Relaxed structures from a DFT study of these cases:
- a Si vacancy with added 2 H near the interface of Si3N4 on Si(001)
- a Si vacancy near the interface of Si3N4 on Si(001)

They can include metastable forms and reference structures, such as a clean host or a free molecule. Learned potentials proposed many of the starting structures, and made any amorphous part.

A periodic cell (H20N72Si162, charge -2), relaxed in r2SCAN:
254
Lattice="11.5491 0 0 0 11.5491 0 0.5542 0.4135 28.1478" pbc="T T T"
N 6.865 3.537 0.022
Si 6.569 8.953 0.044
N 11.406 5.032 0.075
N 6.567 10.641 0.121
H 0.128 5.988 0.273
N 4.042 3.938 0.453
N 4.165 0.228 0.569
Si 9.72 0.463 0.791
Si 9.932 4.568 0.977
Si 9.723 8.469 0.97
Si 2.485 3.47 1.137
Si 5.643 3.809 1.208
Si 2.557 11.529 1.238
Si 2.82 7.745 1.322
Si 5.655 11.425 1.41
Si 5.213 7.848 1.545
Si 9.973 2.382 2.211
Si 2.132 5.681 2.333
Si 9.776 6.401 2.371
Si 5.886 5.821 2.5
Si 9.635 10.216 2.473
Si 5.995 1.935 2.572
Si 2.171 9.655 2.578
Si 2.273 1.823 2.699
Si 5.721 9.694 2.928
Si 8.037 2.193 3.716
Si 0.196 6.082 3.691
Si 0.209 2.18 3.78
Si 7.874 6.073 3.76
Si 0.105 9.913 3.761
Si 3.969 5.796 3.882
Si 7.83 9.876 3.948
Si 4.149 1.958 4.052
Si 3.847 9.76 4.222
Si 0.189 4.142 5.105
Si 7.931 4.11 5.112
Si 0.179 7.953 5.129
Si 0.17 0.261 5.183
Si 7.892 0.306 5.213
Si 7.855 7.91 5.228
Si 4.05 3.957 5.301
Si 3.955 7.725 5.318
Si 4.008 0.153 5.491
Si 9.832 4.108 6.51
Si 9.817 7.889 6.525
Si 9.81 0.235 6.579
Si 2.066 4.069 6.564
Si 6.024 4.068 6.561
Si 2.026 7.878 6.613
Si 5.938 7.868 6.596
Si 2.014 0.241 6.682
Si 6.016 0.226 6.68
Si 9.807 2.206 7.908
Si 9.815 5.999 7.933
Si 9.806 9.813 7.889
Si 2.042 2.191 7.984
Si 5.981 2.186 7.982
Si 2.062 5.968 7.969
Si 5.976 5.969 7.964
Si 2.072 9.807 7.967
Si 5.982 9.793 7.962
Si 4.009 2.2 9.298
Si 7.914 2.208 9.32
Si 11.681 2.211 9.339
Si 4.019 5.995 9.299
Si 7.896 5.993 9.319
Si 11.711 5.989 9.341
Si 4.029 9.827 9.295
Si 7.917 9.791 9.295
Si 11.69 9.793 9.301
Si 4.046 0.232 10.596
Si 7.896 0.219 10.57
Si 11.685 0.212 10.576
Si 4.026 4.107 10.697
Si 7.856 4.119 10.739
Si 11.716 4.118 10.748
Si 4.026 7.907 10.692
Si 7.885 7.897 10.708
Si 11.722 7.901 10.725
Si 2.07 0.248 11.879
Si 5.994 0.352 11.917
Si 9.793 11.711 11.953
Si 5.915 4.085 12.105
Si 9.791 4.086 12.096
Si 2.121 4.178 12.09
Si 9.796 7.809 12.096
Si 2.112 7.933 12.097
Si 5.944 7.926 12.075
Si 2.05 2.142 13.244
Si 9.779 2.075 13.297
Si 9.79 9.786 13.334
Si 2.101 9.967 13.335
Si 5.958 9.989 13.262
Si 5.721 2.138 13.409
Si 5.845 6.029 13.501
Si 9.802 5.93 13.597
Si 2.194 6.068 13.566
H 3.287 2.062 14.075
Si 7.775 2.017 14.47
Si 11.715 2.024 14.589
Si 4.054 10.401 14.606
Si 7.851 9.767 14.657
Si 11.71 9.793 14.688
Si 7.769 5.848 14.881
Si 11.804 5.93 14.954
Si 4.048 6.212 15.062
H 3.957 3.701 15.569
Si 4.119 8.486 15.873
Si 7.835 11.735 15.917
Si 7.843 3.716 16.049
Si 11.653 11.712 16.014
Si 11.773 3.784 16.105
Si 7.758 7.865 16.104
Si 11.846 7.975 16.217
Si 4.019 0.527 16.355
Si 3.997 2.867 16.793
H 9.607 9.779 17.158
Si 9.689 0.676 17.276
Si 9.803 3.158 17.252
Si 9.73 8.283 17.274
Si 5.894 8.516 17.426
Si 2.367 8.664 17.376
Si 6.065 11.622 17.471
Si 1.963 11.716 17.465
Si 6.234 3.049 17.687
Si 1.79 3.134 17.802
N 6.13 10.055 18.242
N 2.066 10.179 18.306
N 6.461 1.426 18.547
N 2.769 7.402 18.525
N 1.472 1.512 18.561
H 6.302 6.525 18.581
N 5.646 7.299 18.657
N 9.807 3.964 18.881
N 6.668 4.251 18.948
H 11.588 7.126 18.883
H 6.904 9.995 18.916
N 1.351 4.419 18.966
N 4.031 5.048 19.43
Si 4.18 6.78 19.354
Si 9.882 11.131 19.412
Si 1.36 7.289 19.517
N 11.091 9.866 19.477
Si 9.793 8.679 19.589
Si 8.24 4.026 19.689
Si 11.331 4.19 19.767
Si 1.205 10.094 19.819
Si 0.681 1.283 20.121
N 8.695 10.028 20.1
Si 5.379 4.238 20.164
Si 2.49 4.842 20.244
Si 6.475 1.627 20.267
N 10.575 0.785 20.368
H 9.961 1.573 20.548
N 1.602 8.672 20.564
N 5.123 2.639 20.691
N 7.843 2.601 20.681
N 0.448 2.859 20.689
N 1.763 6.282 20.793
H 4.002 10.198 20.885
N 1.539 11.469 20.868
N 9.3 7.737 20.992
N 8.398 5.035 21.096
H 6.118 8.62 21.068
N 4.168 7.136 21.156
N 10.962 5.046 21.273
Si 2.585 7.673 21.514
N 6.016 0.52 21.55
N 5.792 5.045 21.65
H 6.523 5.741 21.563
Si 8.343 9.184 21.591
Si 9.606 6.13 21.677
N 3.099 4.332 21.807
N 6.617 9.169 21.768
N 3.991 10.367 21.893
Si 8.292 3.595 22.028
Si 11.246 3.479 22.064
Si 4.886 1.756 22.154
Si 4.301 5.667 22.182
Si 2.646 11.435 22.235
Si 5.703 10.533 22.308
N 3.171 1.537 22.37
N 9.781 2.801 22.434
H 11.602 8.705 22.425
Si 2.508 3.075 22.832
H 11.032 11.556 22.798
N 11.318 7.959 23.049
N 2.428 8.047 23.107
N 0.825 3.022 23.23
N 8.971 9.527 23.225
N 9.301 6.402 23.421
N 7.974 3.803 23.744
N 5.443 2.012 23.815
Si 9.826 8.074 23.821
N 2.112 10.811 23.823
N 10.903 11.512 23.811
N 8.226 0.932 23.863
Si 9.095 2.41 23.934
N 4.235 5.921 23.895
Si 1.114 7.409 23.922
N 6.056 10.797 24.017
N 1.367 5.766 24.077
H 4.453 7.904 24.239
Si 9.238 11.068 24.171
Si 2.678 9.217 24.312
Si 6.589 0.86 24.438
N 3.091 3.507 24.37
H 0.607 5.248 24.506
Si 8.401 5.323 24.487
Si 2.838 5.183 24.725
N 4.31 8.798 24.702
Si 11.98 2.723 24.846
Si 0.811 11.52 24.772
N 7.052 6.298 24.889
Si 5.506 5.627 25.005
N 10.273 2.49 25.102
Si 4.476 2.781 25.062
N 1.412 8.405 25.324
Si 5.561 9.75 25.299
N 1.299 1.469 25.535
N 10.105 8.385 25.55
N 5.247 4.128 25.784
N 11.95 4.072 25.899
N 8.821 10.827 25.852
N 9.13 4.889 26.02
N 11.903 10.696 26.146
N 6.583 0.996 26.184
N 3.933 1.72 26.311
Si 10.313 3.718 26.262
N 6.987 8.833 26.285
Si 11.674 9.018 26.26
Si 6.77 7.07 26.444
Si 8.828 9.215 26.351
N 2.82 5.329 26.468
N 4.753 10.565 26.531
N 5.195 6.511 26.558
Si 2.315 1.71 26.936
Si 5.044 0.624 26.999
H 4.038 10.03 27.007
Si 8.012 11.933 27.024
Si 1.424 4.572 27.148
Si 4.446 5.056 27.058
H 10.276 3.269 27.65
Si 8.593 5.088 27.686
N 7.792 6.583 27.69
Si 12.007 11.069 27.822
N 9.044 1.33 27.886
N 2.066 3.18 27.928
H 2.997 8.351 28.039
N 11.612 9.237 28.028
N 2.047 11.879 27.993
H 7.756 2.981 28.117
H 8.379 7.316 28.078
N 8.85 8.998 28.061

A periodic cell (H20N72Si162, charge -2), relaxed in r2SCAN:
254
Lattice="11.5491 0 0 0 11.5491 0 0.5542 0.4135 28.1478" pbc="T T T"
N 6.864 3.536 0.023
Si 6.569 8.952 0.045
N 11.404 5.032 0.075
N 6.567 10.64 0.122
H 0.127 5.988 0.274
N 4.041 3.939 0.453
N 4.164 0.227 0.57
Si 9.719 0.463 0.791
Si 9.93 4.566 0.977
Si 9.723 8.468 0.97
Si 2.483 3.47 1.137
Si 5.642 3.809 1.208
Si 2.556 11.529 1.239
Si 2.819 7.745 1.322
Si 5.654 11.424 1.411
Si 5.213 7.848 1.546
Si 9.971 2.381 2.211
Si 2.131 5.682 2.333
Si 9.774 6.401 2.371
Si 5.885 5.82 2.501
Si 9.634 10.216 2.473
Si 5.993 1.934 2.573
Si 2.17 9.655 2.578
Si 2.272 1.823 2.699
Si 5.72 9.694 2.929
Si 8.036 2.193 3.717
Si 0.194 6.081 3.691
Si 0.207 2.18 3.779
Si 7.872 6.073 3.761
Si 0.104 9.913 3.762
Si 3.968 5.796 3.883
Si 7.827 9.876 3.948
Si 4.148 1.958 4.053
Si 3.845 9.759 4.223
Si 0.189 4.142 5.105
Si 7.931 4.111 5.113
Si 0.174 7.952 5.128
Si 0.171 0.261 5.182
Si 7.893 0.305 5.214
Si 7.849 7.91 5.23
Si 4.048 3.957 5.301
Si 3.95 7.724 5.319
Si 4.006 0.153 5.491
Si 9.833 4.109 6.51
Si 9.812 7.889 6.525
Si 9.813 0.235 6.579
Si 2.064 4.067 6.566
Si 6.022 4.069 6.56
Si 2.019 7.877 6.611
Si 5.931 7.868 6.599
Si 2.013 0.241 6.684
Si 6.016 0.224 6.679
Si 9.822 2.206 7.907
Si 9.821 6.001 7.934
Si 9.815 9.813 7.889
Si 2.039 2.191 7.989
Si 5.978 2.185 7.979
Si 2.05 5.969 7.968
Si 5.965 5.966 7.968
Si 2.062 9.805 7.964
Si 5.972 9.794 7.966
Si 4.011 2.199 9.298
Si 7.919 2.209 9.305
Si 4.002 5.994 9.3
Si 7.895 6.003 9.309
Si 4.013 9.826 9.296
Si 7.918 9.784 9.285
Si 11.69 9.799 9.312
Si 11.686 2.209 9.354
Si 11.709 5.977 9.353
Si 7.928 0.216 10.549
Si 3.99 0.231 10.597
Si 11.716 0.214 10.597
Si 3.978 4.106 10.699
Si 7.889 4.124 10.717
Si 4.01 7.906 10.692
Si 7.887 7.9 10.712
Si 11.723 7.898 10.722
Si 11.75 4.11 10.772
Si 5.989 0.261 11.837
Si 2.062 0.339 11.958
Si 5.915 4.182 12.03
Si 9.807 11.71 11.953
Si 9.808 4.086 12.096
Si 9.801 7.809 12.097
Si 2.104 7.928 12.106
Si 5.936 7.93 12.067
Si 2.123 4.08 12.167
Si 5.973 2.16 13.194
Si 9.818 2.074 13.297
Si 9.801 9.786 13.335
Si 2.096 9.979 13.317
Si 5.954 9.977 13.279
Si 2.303 2.117 13.466
Si 5.845 6.052 13.515
Si 9.814 5.929 13.597
Si 2.195 6.044 13.553
H 4.717 2.073 14.005
Si 7.853 2.013 14.527
Si 11.791 2.027 14.534
Si 4.042 10.398 14.605
Si 7.861 9.761 14.654
Si 11.72 9.799 14.691
Si 7.78 5.855 14.877
Si 11.815 5.923 14.958
Si 4.038 6.211 15.065
H 4.01 3.698 15.562
Si 4.123 8.485 15.873
Si 7.826 11.711 15.939
Si 11.648 11.738 15.992
Si 7.837 3.738 16.071
Si 11.766 3.765 16.084
Si 7.761 7.867 16.108
Si 11.849 7.975 16.213
Si 4.013 0.526 16.35
Si 4.002 2.867 16.787
H 9.611 9.779 17.158
Si 9.691 0.675 17.276
Si 9.805 3.157 17.252
Si 9.738 8.284 17.275
Si 5.894 8.513 17.43
Si 2.368 8.665 17.372
Si 6.046 11.617 17.486
Si 1.95 11.718 17.451
Si 6.225 3.046 17.701
Si 1.784 3.138 17.785
N 6.131 10.049 18.252
N 2.065 10.183 18.299
N 2.773 7.403 18.523
N 6.463 1.421 18.555
N 1.478 1.516 18.554
H 6.302 6.516 18.577
N 5.65 7.294 18.658
N 9.811 3.963 18.881
H 11.591 7.127 18.881
H 6.908 9.99 18.922
N 6.672 4.251 18.953
N 1.354 4.419 18.96
N 4.035 5.048 19.43
Si 4.183 6.78 19.354
Si 9.885 11.132 19.411
Si 1.364 7.29 19.513
N 11.094 9.866 19.477
Si 9.796 8.679 19.59
Si 8.245 4.025 19.691
Si 11.336 4.192 19.764
Si 1.209 10.095 19.814
Si 0.689 1.287 20.114
N 8.698 10.029 20.102
Si 5.382 4.239 20.168
Si 2.492 4.84 20.241
Si 6.48 1.626 20.273
N 10.582 0.789 20.36
H 9.968 1.578 20.538
N 1.607 8.673 20.559
N 5.128 2.64 20.696
N 7.848 2.6 20.683
N 0.455 2.861 20.687
N 1.765 6.282 20.789
H 4.005 10.197 20.886
N 1.544 11.471 20.863
N 9.301 7.737 20.992
N 8.401 5.035 21.098
H 6.119 8.619 21.07
N 4.17 7.137 21.156
N 10.965 5.046 21.271
Si 2.586 7.674 21.511
N 6.019 0.52 21.555
H 6.524 5.744 21.566
Si 8.345 9.184 21.591
N 5.794 5.047 21.653
Si 9.609 6.131 21.678
N 3.1 4.333 21.806
N 6.619 9.17 21.768
N 3.993 10.367 21.893
Si 8.296 3.595 22.03
Si 11.249 3.479 22.062
Si 4.888 1.756 22.157
Si 4.301 5.668 22.183
Si 2.648 11.436 22.233
Si 5.705 10.532 22.309
N 3.173 1.538 22.37
N 9.784 2.801 22.435
H 11.602 8.709 22.427
Si 2.51 3.075 22.832
H 11.032 11.557 22.798
N 11.318 7.959 23.048
N 2.428 8.048 23.104
N 0.827 3.022 23.229
N 8.972 9.527 23.226
N 9.303 6.401 23.422
N 7.976 3.802 23.745
N 5.444 2.012 23.818
Si 9.827 8.074 23.821
N 2.111 10.812 23.821
N 10.903 11.512 23.81
N 8.228 0.932 23.864
Si 9.098 2.409 23.934
N 4.235 5.923 23.895
Si 1.114 7.409 23.921
N 6.058 10.796 24.018
N 1.368 5.766 24.075
H 4.452 7.904 24.239
Si 9.238 11.068 24.171
Si 2.678 9.217 24.309
Si 6.591 0.86 24.439
N 3.092 3.508 24.37
H 0.606 5.248 24.502
Si 8.402 5.322 24.488
Si 2.839 5.183 24.725
N 4.309 8.798 24.701
Si 11.981 2.723 24.846
Si 0.812 11.521 24.772
N 7.053 6.297 24.889
Si 5.506 5.628 25.005
N 10.275 2.489 25.103
Si 4.477 2.782 25.064
N 1.413 8.406 25.322
Si 5.561 9.75 25.299
N 1.3 1.47 25.534
N 10.106 8.385 25.551
N 5.247 4.128 25.785
N 11.951 4.072 25.898
N 8.821 10.826 25.853
N 9.13 4.888 26.021
N 11.904 10.696 26.145
N 6.583 0.995 26.185
N 3.933 1.72 26.311
Si 10.314 3.718 26.262
N 6.988 8.832 26.285
Si 11.675 9.019 26.259
Si 6.771 7.069 26.444
Si 8.829 9.215 26.351
N 2.82 5.33 26.468
N 4.752 10.565 26.531
N 5.195 6.512 26.558
Si 2.315 1.71 26.936
Si 5.044 0.623 26.999
H 4.036 10.031 27.006
Si 8.012 11.933 27.026
Si 1.424 4.573 27.147
Si 4.446 5.057 27.058
H 10.279 3.268 27.65
Si 8.593 5.087 27.686
N 7.792 6.582 27.69
Si 12.007 11.069 27.821
N 9.044 1.331 27.887
N 2.065 3.18 27.928
H 2.996 8.35 28.038
N 11.612 9.238 28.027
N 2.047 11.88 27.993
H 7.754 2.981 28.117
H 8.38 7.315 28.078
N 8.85 8.998 28.061

A periodic cell (H20N72Si162, charge -1, net moment 1 μB), relaxed in r2SCAN:
254
Lattice="11.5491 0 0 0 11.5491 0 0.5542 0.4135 28.1478" pbc="T T T"
N 6.864 3.536 0.022
Si 6.569 8.954 0.044
N 11.406 5.033 0.077
N 6.568 10.642 0.123
H 0.12 5.994 0.264
N 4.041 3.939 0.454
N 4.165 0.228 0.571
Si 9.721 0.464 0.789
Si 9.932 4.567 0.977
Si 9.724 8.469 0.97
Si 2.484 3.469 1.137
Si 5.642 3.808 1.207
Si 2.557 11.528 1.238
Si 2.819 7.742 1.318
Si 5.655 11.425 1.41
Si 5.212 7.847 1.542
Si 9.973 2.381 2.208
Si 2.132 5.679 2.329
Si 9.777 6.401 2.369
Si 5.886 5.821 2.497
Si 9.636 10.217 2.471
Si 5.995 1.933 2.571
Si 2.171 9.652 2.573
Si 2.273 1.821 2.698
Si 5.72 9.692 2.926
Si 8.038 2.19 3.712
Si 0.196 6.08 3.686
Si 0.208 2.177 3.777
Si 7.873 6.071 3.755
Si 0.105 9.91 3.756
Si 3.969 5.794 3.877
Si 7.829 9.873 3.943
Si 4.149 1.955 4.049
Si 3.845 9.757 4.218
Si 0.188 4.14 5.099
Si 7.931 4.109 5.106
Si 0.179 7.95 5.123
Si 0.17 0.256 5.177
Si 7.893 0.302 5.207
Si 7.855 7.908 5.222
Si 4.05 3.955 5.295
Si 3.955 7.722 5.311
Si 4.008 0.149 5.486
Si 9.831 4.105 6.502
Si 9.816 7.886 6.518
Si 9.811 0.228 6.571
Si 2.065 4.066 6.556
Si 6.024 4.065 6.553
Si 2.027 7.875 6.605
Si 5.938 7.867 6.587
Si 2.014 0.237 6.675
Si 6.017 0.222 6.673
Si 9.808 2.199 7.894
Si 9.813 5.997 7.925
Si 9.807 9.807 7.885
Si 2.041 2.188 7.974
Si 5.981 2.182 7.972
Si 2.06 5.965 7.959
Si 5.976 5.967 7.953
Si 2.073 9.803 7.959
Si 5.981 9.789 7.954
Si 4.009 2.193 9.284
Si 7.917 2.199 9.305
Si 11.68 2.202 9.324
Si 4.019 5.991 9.284
Si 7.893 5.989 9.31
Si 11.71 5.985 9.329
Si 4.029 9.826 9.287
Si 7.915 9.79 9.288
Si 11.692 9.792 9.295
Si 4.047 0.229 10.589
Si 7.898 0.216 10.562
Si 11.685 0.21 10.569
Si 4.026 4.103 10.678
Si 7.864 4.109 10.718
Si 11.705 4.11 10.728
Si 4.025 7.901 10.677
Si 7.893 7.893 10.699
Si 11.712 7.896 10.714
Si 2.071 0.251 11.87
Si 5.995 0.351 11.907
Si 9.793 11.709 11.944
Si 5.92 4.044 12.075
Si 2.113 4.147 12.057
Si 9.789 4.078 12.088
Si 9.796 7.808 12.099
Si 5.945 7.942 12.056
Si 2.109 7.953 12.075
Si 2.04 2.137 13.247
Si 9.774 2.07 13.288
Si 9.79 9.789 13.328
Si 2.092 9.974 13.331
Si 5.967 9.995 13.258
Si 5.716 2.124 13.415
Si 5.937 5.999 13.439
Si 2.097 6.048 13.507
Si 9.8 5.92 13.59
H 3.265 2.077 14.095
Si 7.775 2.015 14.465
Si 11.702 2.023 14.584
Si 4.054 10.424 14.582
Si 7.856 9.773 14.656
Si 11.705 9.799 14.685
Si 4.045 6.427 14.773
Si 7.792 5.84 14.907
Si 11.778 5.924 14.98
H 3.962 3.847 15.65
Si 4.121 8.536 15.91
Si 7.839 11.739 15.918
Si 11.647 11.717 16.014
Si 7.846 3.701 16.056
Si 11.769 3.771 16.111
Si 7.77 7.873 16.102
Si 11.836 7.985 16.215
Si 4.019 0.564 16.341
Si 3.998 2.914 16.817
H 9.605 9.785 17.151
Si 9.689 0.673 17.285
Si 9.803 3.153 17.266
Si 9.732 8.291 17.287
Si 5.917 8.516 17.436
Si 2.344 8.665 17.384
Si 6.068 11.636 17.468
Si 1.959 11.728 17.462
Si 6.241 3.05 17.704
Si 1.784 3.135 17.817
N 6.124 10.064 18.235
N 2.066 10.186 18.296
N 2.765 7.393 18.511
N 6.463 1.429 18.55
N 1.469 1.515 18.563
H 6.312 6.528 18.604
N 5.638 7.291 18.642
N 9.807 3.967 18.883
H 11.59 7.125 18.879
H 6.881 10.012 18.929
N 6.671 4.257 18.951
N 1.347 4.424 18.967
N 4.03 5.048 19.423
Si 4.177 6.78 19.359
Si 9.883 11.132 19.423
Si 1.36 7.286 19.519
N 11.094 9.867 19.473
Si 9.794 8.683 19.602
Si 8.242 4.029 19.698
Si 11.329 4.194 19.774
Si 1.208 10.099 19.82
Si 0.682 1.286 20.13
N 8.696 10.03 20.105
Si 5.378 4.239 20.17
Si 2.49 4.841 20.249
Si 6.477 1.628 20.276
N 10.576 0.788 20.371
H 9.962 1.571 20.571
N 1.614 8.674 20.55
N 5.124 2.639 20.691
N 7.845 2.603 20.683
N 0.451 2.863 20.691
N 1.766 6.284 20.793
H 4.01 10.217 20.881
N 1.543 11.471 20.865
N 9.297 7.737 20.991
N 8.4 5.037 21.102
H 6.107 8.602 21.094
N 4.17 7.139 21.152
N 10.964 5.049 21.275
Si 2.588 7.68 21.515
N 6.016 0.52 21.551
N 5.791 5.05 21.648
H 6.529 5.739 21.568
Si 8.341 9.183 21.599
Si 9.609 6.133 21.685
N 3.103 4.333 21.806
N 6.616 9.17 21.771
N 3.992 10.368 21.892
Si 8.295 3.596 22.035
Si 11.248 3.481 22.07
Si 4.887 1.756 22.159
Si 4.302 5.669 22.188
Si 2.649 11.436 22.24
Si 5.703 10.533 22.314
N 3.171 1.539 22.368
N 9.783 2.799 22.435
H 11.602 8.733 22.458
Si 2.51 3.076 22.837
H 11.031 11.557 22.8
N 11.317 7.958 23.045
N 2.427 8.052 23.105
N 0.828 3.023 23.231
N 8.973 9.527 23.227
N 9.304 6.402 23.425
N 7.976 3.803 23.747
N 5.444 2.013 23.816
Si 9.828 8.074 23.827
N 2.112 10.812 23.823
N 10.903 11.512 23.812
N 8.227 0.932 23.863
Si 9.098 2.409 23.938
N 4.236 5.925 23.896
Si 1.114 7.409 23.922
N 6.057 10.799 24.02
N 1.368 5.766 24.073
H 4.453 7.904 24.243
Si 9.239 11.07 24.174
Si 2.678 9.218 24.315
Si 6.591 0.862 24.442
N 3.094 3.51 24.37
H 0.609 5.25 24.509
Si 8.402 5.324 24.492
Si 2.839 5.185 24.728
N 4.311 8.801 24.7
Si 11.982 2.724 24.849
Si 0.811 11.522 24.775
N 7.054 6.3 24.89
Si 5.507 5.63 25.008
N 10.275 2.491 25.104
Si 4.478 2.784 25.066
N 1.412 8.406 25.322
Si 5.562 9.751 25.302
N 1.301 1.47 25.535
N 10.106 8.387 25.553
N 5.248 4.131 25.785
N 11.952 4.075 25.898
N 8.821 10.828 25.854
N 9.131 4.889 26.023
N 11.905 10.696 26.147
N 6.583 0.998 26.186
N 3.934 1.722 26.312
Si 10.316 3.72 26.264
N 6.988 8.834 26.286
Si 11.675 9.019 26.262
Si 6.771 7.071 26.446
Si 8.829 9.217 26.353
N 2.82 5.332 26.469
N 4.752 10.566 26.532
N 5.196 6.514 26.559
Si 2.316 1.711 26.937
Si 5.044 0.625 27
H 4.037 10.032 27.008
Si 8.013 11.935 27.026
Si 1.424 4.574 27.149
Si 4.446 5.058 27.059
H 10.283 3.269 27.653
Si 8.592 5.088 27.687
N 7.792 6.583 27.693
Si 12.009 11.069 27.823
N 9.045 1.334 27.887
N 2.065 3.181 27.929
H 2.996 8.347 28.034
N 11.614 9.237 28.029
N 2.047 11.88 27.994
H 7.755 2.981 28.116
H 8.381 7.316 28.079
N 8.85 8.999 28.063
